Relaxed structures from a DFT study of interstitial N at the coincidence interface of Si-terminated NiSi2(111) with Ti-terminated TiN(111)

They can include metastable forms and reference structures, such as a clean host or a free molecule. Learned potentials proposed many of the starting structures, and made any amorphous part.

A periodic cell (N37Ni35Si70Ti48), relaxed in r2SCAN with the first 45 atoms held:
190
Lattice="9.52 3.2978 0 -7.616 6.5957 0 0 0 25.4853" pbc="T T T"
N 3.16 1.16 19.832
N 0.298 1.735 19.925
N 5.089 3.35 19.925
N -3.524 4.99 19.925
N -2.553 2.259 19.969
N 7.909 2.808 19.999
N 2.236 3.923 19.963
N -0.642 4.45 19.999
N -6.387 5.575 19.963
N 4.115 6.116 19.999
N 1.256 6.656 20.042
N -1.602 7.174 19.963
Ti 4.713 1.685 20.968
Ti 1.928 2.243 20.968
Ti -4.779 6.147 20.968
Ti -0.06 0.109 21.111
Ti 3.859 4.474 21.111
Ti -1.936 5.493 21.111
Ti -0.968 2.774 21.222
Ti -3.791 3.374 21.222
Ti 6.621 3.927 21.222
Ti 0.981 4.978 21.207
Ti 2.846 7.258 21.207
Ti -0.061 7.733 21.207
Si 1.123 2.339 23.24
Si 5.199 2.334 23.24
Si -4.46 5.403 23.24
Si 2.999 5.609 23.225
Si -0.523 5.67 23.225
Si 1.291 8.69 23.225
Si -2.553 2.259 23.274
Ni 3.16 1.16 23.7
Ni -0.689 1.115 23.899
Ni -2.493 4.446 23.899
Ni 5.044 4.515 23.899
Ni 1.221 4.475 24.158
Ni 3.162 7.718 24.158
Ni -0.617 7.777 24.158
Si -0.659 3.339 24.746
Si 3.171 3.349 24.654
Si 6.956 3.378 24.746
Si -6.358 6.672 24.654
Si -2.567 6.651 24.654
Si 5.086 6.657 24.746
Si 1.256 6.656 24.872
Si 3.163 1.152 0.637
Si -0.643 1.146 0.747
Si -2.536 4.448 0.744
Si 5.069 4.453 0.746
Si 1.27 4.457 0.897
Si -0.637 7.745 0.897
Si 3.163 7.742 0.897
Ni 3.208 3.32 1.547
Ni -2.59 6.627 1.529
Ni -6.348 6.686 1.543
Ni -0.655 3.329 1.577
Ni 6.972 3.382 1.589
Ni 5.11 6.632 1.577
Ni 1.263 6.649 1.691
Si 5.087 2.223 2.33
Si 1.278 2.26 2.329
Si -4.465 5.541 2.325
Si -0.667 5.54 2.337
Si 3.191 5.532 2.335
Si -2.531 2.251 2.375
Si 1.27 8.867 2.354
Si -0.627 3.34 3.894
Si 3.21 3.316 3.882
Si 6.994 3.352 3.905
Si -2.572 6.615 3.863
Si 5.103 6.62 3.893
Si -6.341 6.658 3.877
Si 1.268 6.639 3.953
Ni -4.476 5.503 4.645
Ni -0.666 5.543 4.645
Ni 3.187 5.525 4.642
Ni 5.123 2.195 4.657
Ni -2.502 2.252 4.702
Ni 1.291 2.266 4.656
Ni 1.28 8.847 4.675
Si -0.597 1.138 5.436
Si 3.185 1.11 5.402
Si 5.099 4.417 5.364
Si -2.551 4.457 5.444
Si 1.255 4.463 5.413
Si -0.598 7.716 5.483
Si 3.163 7.721 5.47
Si -2.489 2.237 7.005
Si 1.29 2.213 6.99
Si 5.129 2.16 6.998
Si -4.458 5.511 6.998
Si -0.656 5.549 6.995
Si 3.181 5.523 6.965
Si 1.308 8.813 7.024
Ni 5.109 4.398 7.618
Ni -0.56 1.099 7.734
Ni -2.539 4.462 7.746
Ni 1.246 4.463 7.703
Ni -4.422 7.683 7.662
Ni -0.578 7.687 7.834
Ni 3.16 7.692 7.807
Si 3.181 3.269 8.246
Si -0.611 3.318 8.449
Si 6.996 3.338 8.423
Si 5.106 6.589 8.449
Si -6.232 6.642 8.695
Si 1.312 6.594 8.703
Si -2.589 6.691 8.695
N 3.175 3.834 9.894
Si -0.609 1.141 10.043
Si 4.912 4.464 9.983
Si -2.464 4.49 10.066
Si 1.472 4.494 10.189
Si -0.567 7.722 10.185
Si 3.217 7.74 10.164
Ni 6.943 3.453 10.642
Ni -0.56 3.382 10.676
Ni 5.174 6.581 10.678
Ni -6.389 6.557 11.051
Ni 1.374 6.627 11.118
Ni -2.449 6.709 11.062
Si -2.47 2.272 11.63
Si 5.316 2.49 11.717
Si -4.22 5.245 11.704
Si -0.597 5.469 11.662
Si 1.137 8.901 11.667
Si 0.879 2.138 11.787
Ni 3.021 3.333 11.805
Si -4.472 7.655 11.808
Si 3.417 5.759 11.873
Ti -0.938 2.852 13.72
Ti -3.883 3.364 13.683
Ti 6.675 3.861 13.699
Ti 0.979 5.045 13.715
Ti -0.017 7.727 13.745
Ti 0.011 0.09 13.822
Ti -1.952 5.58 13.816
Ti 2.784 7.242 13.825
Ti 4.697 1.697 13.889
Ti 3.803 4.44 13.922
Ti -4.817 6.133 13.913
Ti 1.941 2.264 13.956
N -1.284 1.183 14.911
N -2.256 3.91 14.901
N 5.418 5.007 14.932
N 6.346 2.25 14.974
N 0.624 3.394 14.964
N -5.117 4.436 14.977
N 2.524 5.58 14.998
N -0.329 6.094 14.96
N -3.208 6.636 15.023
N 1.527 8.323 14.983
N 1.549 0.628 15.053
N 3.503 2.817 15.082
Ti -2.555 2.269 16.137
Ti 3.163 1.156 16.245
Ti 0.277 1.723 16.205
Ti 7.913 2.818 16.178
Ti 5.09 3.369 16.213
Ti 2.196 3.933 16.23
Ti -0.648 4.456 16.167
Ti -3.507 4.983 16.189
Ti -6.382 5.558 16.217
Ti 4.121 6.118 16.202
Ti 1.244 6.658 16.209
Ti -1.592 7.195 16.196
N -0.044 0.06 17.468
N 4.771 1.714 17.462
N 1.872 2.276 17.466
N -0.979 2.818 17.462
N -3.814 3.351 17.466
N 6.661 3.925 17.466
N 3.803 4.483 17.474
N 0.932 5.021 17.476
N -1.904 5.541 17.457
N -4.783 6.081 17.462
N 2.827 7.205 17.479
N -0.013 7.754 17.471
Ti 1.552 0.606 18.695
Ti -1.287 1.161 18.745
Ti 6.362 2.26 18.739
Ti 3.482 2.828 18.697
Ti 0.604 3.387 18.741
Ti -2.232 3.907 18.741
Ti -5.106 4.432 18.741
Ti 5.382 5.014 18.749
Ti -3.174 6.644 18.691
Ti 2.518 5.569 18.778
Ti -0.322 6.107 18.77
Ti 1.565 8.297 18.775

A slab (N37Ni35Si70Ti48, net moment 5.2 μB), relaxed in r2SCAN with the first 45 atoms held:
190
Lattice="9.52 3.2978 0 -7.616 6.5957 0 0 0 36.29" pbc="T T F"
N 3.157 1.159 12.534
N 0.295 1.735 12.628
N 5.086 3.35 12.628
N -3.527 4.989 12.628
N -2.555 2.259 12.672
N 7.907 2.807 12.701
N 2.234 3.922 12.666
N -0.645 4.449 12.701
N -6.39 5.574 12.666
N 4.113 6.116 12.701
N 1.253 6.656 12.745
N -1.605 7.173 12.666
Ti 4.711 1.685 13.67
Ti 1.925 2.243 13.67
Ti -4.781 6.147 13.67
Ti -0.062 0.108 13.814
Ti 3.856 4.473 13.814
Ti -1.939 5.492 13.814
Ti -0.971 2.774 13.925
Ti -3.793 3.373 13.925
Ti 6.619 3.927 13.925
Ti 0.979 4.978 13.91
Ti 2.844 7.257 13.91
Ti -0.063 7.733 13.91
Si 1.121 2.339 15.942
Si 5.196 2.333 15.942
Si -4.462 5.402 15.942
Si 2.997 5.608 15.928
Si -0.526 5.669 15.928
Si 1.288 8.69 15.928
Si -2.555 2.259 15.977
Ni 3.157 1.159 16.403
Ni -0.691 1.114 16.601
Ni -2.496 4.445 16.601
Ni 5.042 4.515 16.601
Ni 1.219 4.474 16.86
Ni 3.159 7.717 16.86
Ni -0.619 7.776 16.86
Si -0.662 3.339 17.449
Si 3.169 3.348 17.356
Si 6.954 3.377 17.449
Si -6.36 6.671 17.356
Si -2.569 6.651 17.356
Si 5.083 6.656 17.449
Si 1.253 6.656 17.575
N 4.11 6.107 5.362
Ti 3.804 4.523 6.408
Ti 5.636 6.634 6.408
Ti 2.888 7.16 6.41
Ti -0.011 0.041 6.514
Ti 4.744 1.732 6.512
Ti 1.895 2.279 6.511
Ti -0.992 2.81 6.513
Ti 6.663 3.9 6.522
Ti 0.917 5.003 6.525
Ti -1.934 5.541 6.514
Ti -4.773 6.12 6.521
Ti 0.006 7.75 6.517
N 1.565 0.612 7.656
N -1.286 1.158 7.667
N 6.331 2.254 7.662
N 3.474 2.805 7.651
N 0.618 3.357 7.663
N -2.228 3.909 7.663
N -5.096 4.458 7.653
N 5.378 5.012 7.657
N 2.525 5.562 7.655
N -0.332 6.104 7.666
N -3.185 6.655 7.656
N 1.561 8.308 7.662
Ti 3.155 1.15 8.868
Ti 0.298 1.713 8.882
Ti -2.55 2.271 8.896
Ti 7.907 2.812 8.903
Ti 5.056 3.353 8.883
Ti 2.217 3.905 8.882
Ti -0.637 4.46 8.904
Ti -3.497 4.998 8.883
Ti -6.384 5.556 8.883
Ti 4.109 6.11 8.882
Ti 1.252 6.669 8.902
Ti -1.599 7.199 8.882
N 4.755 1.712 10.139
N 1.881 2.268 10.139
N -4.781 6.09 10.137
N -0.036 0.053 10.161
N -0.97 2.806 10.17
N -3.822 3.358 10.168
N 6.641 3.915 10.169
N 3.796 4.479 10.158
N 0.949 5.015 10.172
N -1.905 5.543 10.161
N 2.831 7.209 10.171
N -0.014 7.745 10.173
Ti 1.559 0.602 11.381
Ti 6.359 2.26 11.44
Ti 3.474 2.822 11.382
Ti 0.604 3.382 11.44
Ti -5.107 4.433 11.434
Ti 5.376 5.009 11.445
Ti -3.179 6.649 11.381
Ti -1.288 1.155 11.45
Ti -2.235 3.908 11.452
Ti 2.515 5.564 11.468
Ti -0.323 6.108 11.474
Ti 1.568 8.293 11.476
Si 3.158 1.159 18.836
Si -0.653 1.153 18.946
Si -2.546 4.459 18.946
Si 5.058 4.465 18.946
Si 1.253 4.466 19.095
Si -0.642 7.753 19.095
Si 3.151 7.751 19.095
Ni 3.188 3.333 19.738
Ni -2.59 6.642 19.739
Ni -6.356 6.694 19.739
Ni -0.673 3.335 19.787
Ni 6.957 3.389 19.787
Ni 5.093 6.649 19.787
Ni 1.253 6.656 19.906
Si 5.064 2.244 20.546
Si 1.265 2.268 20.545
Si -4.472 5.562 20.546
Si -2.555 2.259 20.596
Si -0.677 5.545 20.561
Si 3.181 5.538 20.561
Si 1.257 8.883 20.562
Si -0.66 3.346 22.116
Si 3.173 3.344 22.085
Si 6.96 3.374 22.117
Si -6.357 6.677 22.086
Si -2.573 6.651 22.086
Si 5.078 6.655 22.117
Si 1.254 6.657 22.182
Ni 5.069 2.247 22.885
Ni -2.555 2.26 22.933
Ni 1.26 2.273 22.885
Ni -0.675 5.548 22.891
Ni 3.177 5.541 22.891
Ni -4.473 5.557 22.885
Ni 1.257 8.88 22.892
Si -0.644 1.173 23.688
Si 3.155 1.161 23.671
Si 5.066 4.444 23.688
Si -2.572 4.46 23.689
Si 1.25 4.463 23.671
Si -0.648 7.754 23.671
Si 3.152 7.753 23.671
Si -2.557 2.26 25.246
Si 1.254 2.263 25.22
Si 5.061 2.256 25.22
Si -4.464 5.558 25.221
Si -0.662 5.555 25.226
Si 3.162 5.551 25.226
Si 1.254 8.864 25.227
Ni -0.646 1.165 26.017
Ni 3.155 1.16 26.001
Ni 5.061 4.449 26.017
Ni -2.564 4.461 26.017
Ni 1.249 4.461 26.001
Ni -0.65 7.756 26.001
Ni 3.154 7.752 26.001
Si -0.655 3.363 26.793
Si 3.152 3.356 26.79
Si 6.968 3.357 26.792
Si -6.362 6.654 26.79
Si -2.557 6.659 26.791
Si 1.251 6.656 26.788
Si 5.056 6.652 26.792
Si -0.646 1.158 28.379
Si 3.159 1.156 28.372
Si -2.556 4.455 28.38
Si 1.254 4.454 28.372
Si 5.063 4.451 28.379
Si -0.649 7.752 28.372
Si 3.159 7.751 28.372
Ni -0.65 3.357 29.076
Ni 3.156 3.354 29.073
Ni 6.969 3.354 29.075
Ni -6.359 6.651 29.073
Ni -2.553 6.655 29.074
Ni 1.254 6.653 29.072
Ni 5.06 6.651 29.075
Si -2.553 2.256 29.788
Si 1.254 2.255 29.789
Si 5.063 2.257 29.789
Si -4.456 5.554 29.789
Si -0.649 5.556 29.786
Si 3.157 5.553 29.785
Si 1.257 8.851 29.785

A slab (N37Ni35Si70Ti48, net moment 7.1 μB), relaxed in r2SCAN with the first 45 atoms held:
190
Lattice="9.52 3.2978 0 -7.616 6.5957 0 0 0 36.29" pbc="T T F"
N 3.157 1.159 12.534
N 0.295 1.735 12.628
N 5.086 3.35 12.628
N -3.527 4.989 12.628
N -2.555 2.259 12.672
N 7.907 2.807 12.701
N 2.234 3.922 12.666
N -0.645 4.449 12.701
N -6.39 5.574 12.666
N 4.113 6.116 12.701
N 1.253 6.656 12.745
N -1.605 7.173 12.666
Ti 4.711 1.685 13.67
Ti 1.925 2.243 13.67
Ti -4.781 6.147 13.67
Ti -0.062 0.108 13.814
Ti 3.856 4.473 13.814
Ti -1.939 5.492 13.814
Ti -0.971 2.774 13.925
Ti -3.793 3.373 13.925
Ti 6.619 3.927 13.925
Ti 0.979 4.978 13.91
Ti 2.844 7.257 13.91
Ti -0.063 7.733 13.91
Si 1.121 2.339 15.942
Si 5.196 2.333 15.942
Si -4.462 5.402 15.942
Si 2.997 5.608 15.928
Si -0.526 5.669 15.928
Si 1.288 8.69 15.928
Si -2.555 2.259 15.977
Ni 3.157 1.159 16.403
Ni -0.691 1.114 16.601
Ni -2.496 4.445 16.601
Ni 5.042 4.515 16.601
Ni 1.219 4.474 16.86
Ni 3.159 7.717 16.86
Ni -0.619 7.776 16.86
Si -0.662 3.339 17.449
Si 3.169 3.348 17.356
Si 6.954 3.377 17.449
Si -6.36 6.671 17.356
Si -2.569 6.651 17.356
Si 5.083 6.656 17.449
Si 1.253 6.656 17.575
N 5.376 5.009 5.324
Ti 6.587 3.964 6.422
Ti 3.867 4.488 6.422
Ti 5.681 6.575 6.421
Ti -0.031 0.071 6.504
Ti 4.745 1.703 6.516
Ti 1.895 2.267 6.501
Ti -0.965 2.813 6.522
Ti 0.946 5.015 6.507
Ti -1.92 5.542 6.503
Ti -4.78 6.091 6.5
Ti 2.832 7.211 6.525
Ti -0.025 7.766 6.507
N 1.566 0.61 7.643
N -3.189 6.644 7.645
N -1.291 1.167 7.662
N 6.322 2.257 7.658
N 3.482 2.809 7.65
N 0.629 3.363 7.653
N -2.231 3.9 7.663
N -5.102 4.454 7.658
N 2.526 5.57 7.662
N -0.33 6.104 7.653
N 1.558 8.31 7.655
N 5.378 5.013 7.794
Ti 3.155 1.144 8.856
Ti 0.312 1.72 8.88
Ti -2.533 2.267 8.906
Ti 7.901 2.82 8.875
Ti 5.061 3.337 8.892
Ti 2.226 3.921 8.863
Ti -0.632 4.462 8.892
Ti -3.513 4.985 8.863
Ti -6.384 5.567 8.88
Ti 4.089 6.125 8.905
Ti 1.241 6.668 8.901
Ti -1.604 7.185 8.88
N 4.753 1.706 10.14
N 1.886 2.269 10.137
N -4.782 6.092 10.137
N -0.04 0.057 10.159
N -0.965 2.809 10.172
N -3.822 3.36 10.173
N 6.647 3.91 10.173
N 3.793 4.478 10.164
N 0.947 5.016 10.172
N -1.905 5.539 10.159
N 2.826 7.213 10.175
N -0.019 7.749 10.172
Ti 1.559 0.602 11.382
Ti 6.361 2.258 11.441
Ti 3.47 2.821 11.382
Ti 0.603 3.382 11.438
Ti -5.106 4.436 11.441
Ti 5.375 5.01 11.448
Ti -3.178 6.65 11.378
Ti -1.285 1.153 11.452
Ti -2.235 3.911 11.451
Ti 2.513 5.562 11.475
Ti -0.324 6.109 11.477
Ti 1.568 8.294 11.473
Si 3.157 1.161 18.836
Si -0.654 1.154 18.946
Si -2.547 4.46 18.945
Si 5.057 4.466 18.946
Si 1.252 4.468 19.095
Si -0.643 7.754 19.095
Si 3.15 7.753 19.095
Ni 3.187 3.335 19.738
Ni -2.592 6.644 19.739
Ni -6.357 6.696 19.739
Ni -0.674 3.336 19.787
Ni 6.956 3.391 19.787
Ni 5.092 6.65 19.787
Ni 1.252 6.657 19.906
Si 5.063 2.246 20.545
Si 1.263 2.27 20.545
Si -4.474 5.563 20.546
Si -2.556 2.261 20.596
Si -0.679 5.547 20.561
Si 3.179 5.54 20.561
Si 1.256 8.885 20.562
Si -0.662 3.349 22.116
Si 3.171 3.347 22.085
Si 6.958 3.377 22.117
Si -6.359 6.68 22.086
Si -2.575 6.654 22.086
Si 5.076 6.658 22.116
Si 1.252 6.66 22.181
Ni -2.557 2.263 22.932
Ni 1.258 2.276 22.885
Ni 5.066 2.251 22.885
Ni 3.175 5.544 22.89
Ni -4.475 5.56 22.885
Ni -0.676 5.552 22.891
Ni 1.255 8.883 22.891
Si -0.646 1.176 23.688
Si 3.153 1.164 23.671
Si 5.064 4.448 23.688
Si -2.574 4.463 23.688
Si 1.248 4.466 23.671
Si -0.651 7.758 23.671
Si 3.15 7.756 23.671
Si -2.559 2.264 25.246
Si 1.251 2.267 25.22
Si 5.058 2.26 25.22
Si -4.467 5.562 25.22
Si -0.664 5.559 25.226
Si 3.16 5.555 25.226
Si 1.251 8.868 25.226
Ni -0.648 1.17 26.016
Ni 3.153 1.165 26
Ni -2.567 4.466 26.017
Ni 1.247 4.465 26.001
Ni 5.058 4.454 26.016
Ni -0.652 7.76 26
Ni 3.151 7.757 26
Si -0.657 3.367 26.792
Si 3.15 3.361 26.79
Si 6.966 3.362 26.791
Si -6.365 6.659 26.79
Si -2.56 6.663 26.79
Si 1.248 6.66 26.788
Si 5.053 6.656 26.792
Si -0.649 1.163 28.379
Si 3.156 1.161 28.372
Si -2.559 4.46 28.379
Si 1.251 4.459 28.372
Si 5.06 4.456 28.379
Si -0.652 7.757 28.371
Si 3.156 7.756 28.371
Ni -0.653 3.362 29.075
Ni 3.153 3.359 29.073
Ni 6.966 3.359 29.074
Ni -6.362 6.656 29.073
Ni -2.556 6.66 29.073
Ni 1.251 6.658 29.072
Ni 5.057 6.656 29.074
Si -2.556 2.261 29.788
Si 1.251 2.26 29.788
Si 5.06 2.262 29.788
Si -4.459 5.558 29.788
Si -0.652 5.561 29.785
Si 3.154 5.558 29.785
Si 1.254 8.856 29.784

A slab (N37Ni35Si70Ti48, net moment 7.3 μB), relaxed in r2SCAN with the first 45 atoms held:
190
Lattice="9.52 3.2978 0 -7.616 6.5957 0 0 0 36.29" pbc="T T F"
N 3.157 1.159 12.534
N 0.295 1.735 12.628
N 5.086 3.35 12.628
N -3.527 4.989 12.628
N -2.555 2.259 12.672
N 7.907 2.807 12.701
N 2.234 3.922 12.666
N -0.645 4.449 12.701
N -6.39 5.574 12.666
N 4.113 6.116 12.701
N 1.253 6.656 12.745
N -1.605 7.173 12.666
Ti 4.711 1.685 13.67
Ti 1.925 2.243 13.67
Ti -4.781 6.147 13.67
Ti -0.062 0.108 13.814
Ti 3.856 4.473 13.814
Ti -1.939 5.492 13.814
Ti -0.971 2.774 13.925
Ti -3.793 3.373 13.925
Ti 6.619 3.927 13.925
Ti 0.979 4.978 13.91
Ti 2.844 7.257 13.91
Ti -0.063 7.733 13.91
Si 1.121 2.339 15.942
Si 5.196 2.333 15.942
Si -4.462 5.402 15.942
Si 2.997 5.608 15.928
Si -0.526 5.669 15.928
Si 1.288 8.69 15.928
Si -2.555 2.259 15.977
Ni 3.157 1.159 16.403
Ni -0.691 1.114 16.601
Ni -2.496 4.445 16.601
Ni 5.042 4.515 16.601
Ni 1.219 4.474 16.86
Ni 3.159 7.717 16.86
Ni -0.619 7.776 16.86
Si -0.662 3.339 17.449
Si 3.169 3.348 17.356
Si 6.954 3.377 17.449
Si -6.36 6.671 17.356
Si -2.569 6.651 17.356
Si 5.083 6.656 17.449
Si 1.253 6.656 17.575
Ti -0.021 0.061 6.503
Ti 4.747 1.713 6.5
Ti 1.883 2.263 6.5
Ti -0.972 2.81 6.503
Ti -3.823 3.357 6.503
Ti 6.648 3.912 6.503
Ti 3.792 4.463 6.503
Ti 0.933 5.01 6.506
Ti -1.918 5.556 6.503
Ti -4.777 6.104 6.5
Ti 2.839 7.205 6.506
Ti -0.015 7.758 6.506
N 1.566 0.61 7.652
N -1.29 1.159 7.663
N 6.33 2.258 7.66
N 3.475 2.813 7.652
N 0.62 3.36 7.66
N -2.235 3.906 7.663
N -5.096 4.46 7.66
N 5.378 5.012 7.664
N 2.523 5.562 7.663
N -0.33 6.104 7.663
N -3.187 6.654 7.652
N 1.565 8.304 7.662
Ti 3.157 1.16 8.859
Ti 0.298 1.713 8.882
Ti -2.555 2.26 8.896
Ti 7.915 2.807 8.893
Ti 5.065 3.36 8.882
Ti 2.208 3.915 8.882
Ti -0.648 4.458 8.893
Ti -3.509 5.003 8.882
Ti -6.371 5.557 8.882
Ti 4.107 6.11 8.893
Ti 1.253 6.657 8.902
Ti -1.599 7.2 8.882
N 4.754 1.711 10.138
N 1.881 2.268 10.137
N -4.78 6.097 10.137
N -0.037 0.054 10.159
N -0.97 2.807 10.169
N -3.822 3.359 10.169
N 6.646 3.911 10.169
N 3.795 4.479 10.16
N 0.943 5.014 10.172
N -1.904 5.543 10.159
N 2.83 7.209 10.172
N -0.015 7.746 10.172
Ti 1.559 0.603 11.382
Ti 6.358 2.259 11.44
Ti 3.474 2.821 11.381
Ti 0.604 3.382 11.44
Ti -5.107 4.433 11.44
Ti -3.178 6.649 11.381
Ti -1.287 1.156 11.452
Ti -2.234 3.908 11.452
Ti 5.375 5.01 11.452
Ti 2.515 5.564 11.475
Ti -0.324 6.109 11.475
Ti 1.567 8.294 11.475
Si 3.156 1.157 18.838
Si -0.654 1.152 18.947
Si -2.544 4.456 18.945
Si 5.055 4.467 18.946
Si 1.254 4.464 19.095
Si -0.641 7.753 19.094
Si 3.154 7.751 19.095
Ni 3.188 3.33 19.738
Ni -2.589 6.639 19.731
Ni -6.359 6.691 19.743
Ni -0.671 3.333 19.791
Ni 6.952 3.392 19.782
Ni 5.095 6.652 19.794
Ni 1.257 6.656 19.9
Si 5.066 2.238 20.541
Si 1.267 2.265 20.549
Si -4.47 5.566 20.548
Si -2.553 2.258 20.599
Si -0.674 5.546 20.556
Si 3.182 5.537 20.556
Si 1.25 8.882 20.558
Si -0.656 3.345 22.124
Si 3.175 3.336 22.086
Si 6.952 3.377 22.112
Si -2.566 6.645 22.079
Si -6.363 6.673 22.093
Si 5.081 6.66 22.127
Si 1.26 6.657 22.175
Ni 5.072 2.233 22.87
Ni -2.555 2.261 22.939
Ni 1.263 2.265 22.887
Ni 3.181 5.535 22.88
Ni -4.469 5.571 22.89
Ni -0.66 5.553 22.879
Ni 1.235 8.881 22.881
Si 3.143 7.759 23.633
Si -0.642 1.17 23.694
Si 3.162 1.172 23.695
Si 5.066 4.426 23.675
Si -2.559 4.47 23.677
Si 1.255 4.458 23.67
Si -0.656 7.747 23.694
Si 5.062 2.241 25.219
Si 1.257 2.263 25.232
Si 3.163 5.543 25.219
Si -4.454 5.583 25.232
Si -0.648 5.554 25.224
Si 1.225 8.866 25.223
Si -2.549 2.258 25.258
Ni 3.134 7.77 25.921
Ni -0.645 1.162 26.019
Ni 3.163 1.192 26.034
Ni 5.06 4.422 25.983
Ni -2.542 4.477 25.985
Ni 1.257 4.455 25.989
Ni -0.67 7.736 26.039
Si 5.057 6.651 26.673
Si -0.648 3.371 26.8
Si 6.959 3.351 26.807
Si -6.35 6.657 26.797
Si 1.257 6.652 26.797
Si 3.158 3.388 26.884
Si -2.584 6.642 26.881
Si 3.163 7.756 28.245
Si -0.629 1.127 28.384
Si 3.175 1.215 28.428
Si 5.075 4.417 28.371
Si -2.527 4.463 28.377
Si 1.261 4.463 28.383
Si -0.672 7.702 28.429
Ni 5.125 6.61 28.852
Ni -0.622 3.337 29.066
Ni 6.972 3.302 29.079
Ni -6.326 6.631 29.09
Ni 1.297 6.659 29.084
Ni 3.175 3.459 29.197
Ni -2.606 6.609 29.191
Si -2.512 2.216 29.749
Si 1.284 2.258 29.814
Si -0.627 5.541 29.834
Si 1.283 8.841 29.799
Si 5.048 2.248 29.866
Si -4.669 5.264 30.08
Si 3.291 5.873 30.068
N 4.458 6.99 30.772
